Relaxed structures: Pn-3m Cu2O(110) on Fd-3m C(110)

1 cell of Cu2O(110) on 3 of C(110), with [001] along [1-1-2]; the film is strained by +2.8% and +2.8% in the plane and −4.9% along its normal. The learned potential PET-MAD placed the film on the substrate, for up to three pairs of terminations. DFT then relaxed up to 6 Å on each side of the interface, with the rest of the substrate held and the rest of the film rigid, and the same atoms of each slab alone.

The interface (66 C, 32 Cu, 6 H and 16 O atoms), relaxed in r2SCAN+rVV10:
120
Lattice="2.5165 3.5588 0 -5.0329 3.5588 0 0 0 50.4" pbc="T T F"
H -0.001 1.197 7.083
H -3.775 3.25 7.083
H -1.259 3.25 7.083
H 1.258 3.25 7.083
H -2.518 4.755 7.083
H -0.001 4.755 7.083
C -2.517 1.797 7.994
C 0 1.797 7.994
C -1.258 2.65 7.995
C 1.258 2.65 7.995
C -2.517 5.356 7.994
C -1.258 6.209 7.995
C 0 0.886 9.223
C -3.775 3.561 9.223
C -1.259 3.561 9.223
C 1.258 3.561 9.223
C -2.517 4.444 9.223
C 0 4.444 9.223
C 0 1.778 10.479
C -1.259 2.669 10.479
C 1.258 2.669 10.479
C -2.516 5.337 10.479
C 0 5.337 10.479
C -1.259 6.228 10.479
C 0 0.89 11.733
C -3.775 3.559 11.733
C -1.258 3.559 11.733
C 1.258 3.559 11.733
C -2.517 4.449 11.733
C 0 4.449 11.733
C -2.516 1.779 12.992
C 0 1.779 12.992
C -3.775 2.669 12.992
C -1.258 2.669 12.992
C 1.258 2.669 12.992
C -2.517 5.338 12.992
C 0 0.89 14.25
C -3.775 3.559 14.25
C -1.258 3.559 14.25
C 1.258 3.559 14.25
C -2.517 4.449 14.25
C 0 4.449 14.25
C -2.516 1.779 15.508
C 0 1.779 15.508
C -3.775 2.669 15.508
C -1.258 2.669 15.508
C 1.258 2.669 15.508
C -2.517 5.338 15.508
C 0 0.89 16.766
C -3.775 3.559 16.766
C -1.258 3.559 16.766
C 1.258 3.559 16.766
C -2.517 4.449 16.766
C 0 4.449 16.766
C -2.517 1.78 18.032
C -0.005 1.78 18.013
C -3.767 2.667 18.023
C -1.259 2.671 18.032
C 1.258 2.663 18.021
C -2.509 5.339 18.031
C 0.004 0.872 19.246
C -3.77 3.56 19.273
C -1.251 3.55 19.33
C 1.251 3.596 19.283
C -2.513 4.417 19.333
C -0.011 4.46 19.307
C 1.262 2.599 20.436
C -2.543 5.467 20.427
C 0.035 1.744 20.479
C -1.218 2.575 20.539
C -1.295 6.249 20.547
C -2.532 1.814 20.618
Cu -0.044 3.824 21.922
Cu -4.363 4.117 21.943
O 0.001 2.162 23.021
Cu -1.845 2.497 23.091
O -3.563 3.137 23.326
Cu 0.956 3.034 24.304
Cu -1.542 5.21 24.251
Cu -3.878 4.078 25.536
O -0.709 0.537 25.562
O -2.012 4.004 25.587
Cu -1.395 2.257 25.653
Cu 1.177 3.16 27
Cu -1.339 4.94 27.002
O 0.506 2.215 28.427
O -3.187 2.329 28.427
Cu -1.341 2.274 28.427
Cu -3.858 4.051 28.428
Cu 1.177 3.161 29.854
Cu -1.34 4.939 29.852
O -0.67 0.55 31.279
Cu -1.342 2.272 31.28
O -2.01 3.995 31.279
Cu -3.857 4.053 31.278
Cu 1.177 3.16 32.703
Cu -1.339 4.94 32.705
O 0.506 2.215 34.13
O -3.187 2.329 34.13
Cu -1.341 2.274 34.13
Cu -3.858 4.051 34.131
Cu 1.177 3.161 35.556
Cu -1.34 4.939 35.554
O -0.67 0.55 36.981
Cu -1.342 2.272 36.982
O -2.01 3.995 36.981
Cu -3.857 4.053 36.981
Cu 1.177 3.16 38.406
Cu -1.339 4.94 38.407
Cu -1.312 2.34 39.816
O -3.167 2.366 39.777
Cu -3.805 4.108 39.819
O 0.543 2.275 39.876
Cu -1.429 4.82 41.059
Cu 1.237 3.259 41.296
Cu -1.201 2.389 42.584
Cu -3.814 4.242 42.58
O -0.589 0.688 42.66
O -1.971 4.072 42.709
Cu -0.932 5.55 43.307

The strained slab of Pn-3m Cu2O(110) alone (32 Cu and 16 O atoms), relaxed in r2SCAN+rVV10:
48
Lattice="2.5165 3.5588 0 -5.0329 3.5588 0 0 0 34.56" pbc="T T F"
Cu -0.152 4.035 6.762
O 0.43 2.229 7.162
O -0.735 5.841 7.162
Cu -3.927 4.035 7.341
Cu -1.411 2.256 7.545
Cu 1.219 3.044 8.641
Cu -1.516 5.026 8.644
O -0.733 0.525 10.081
Cu -1.402 2.255 10.143
Cu -3.918 4.034 10.089
O -2.071 3.986 10.088
Cu 1.119 3.145 11.502
Cu -1.397 4.926 11.504
O 0.448 2.201 12.929
O -3.244 2.315 12.929
Cu -1.398 2.259 12.928
Cu -3.916 4.037 12.93
Cu 1.12 3.146 14.355
Cu -1.397 4.925 14.353
O -0.728 0.535 15.78
Cu -1.399 2.257 15.781
Cu -3.915 4.039 15.78
O -2.068 3.98 15.78
Cu 1.119 3.145 17.204
Cu -1.397 4.926 17.206
O 0.448 2.201 18.631
O -3.244 2.315 18.631
Cu -1.398 2.259 18.631
Cu -3.916 4.037 18.632
Cu 1.12 3.146 20.058
Cu -1.397 4.925 20.056
O -0.728 0.535 21.483
Cu -1.399 2.257 21.484
Cu -3.915 4.039 21.482
O -2.068 3.98 21.483
Cu 1.119 3.145 22.907
Cu -1.397 4.926 22.909
Cu -1.37 2.326 24.318
O -3.224 2.352 24.279
Cu -3.863 4.094 24.32
O 0.485 2.261 24.378
Cu -1.487 4.806 25.56
Cu 1.18 3.244 25.797
Cu -1.259 2.375 27.085
Cu -3.872 4.227 27.081
O -0.646 0.673 27.162
O -2.029 4.058 27.21
Cu -0.99 5.536 27.808
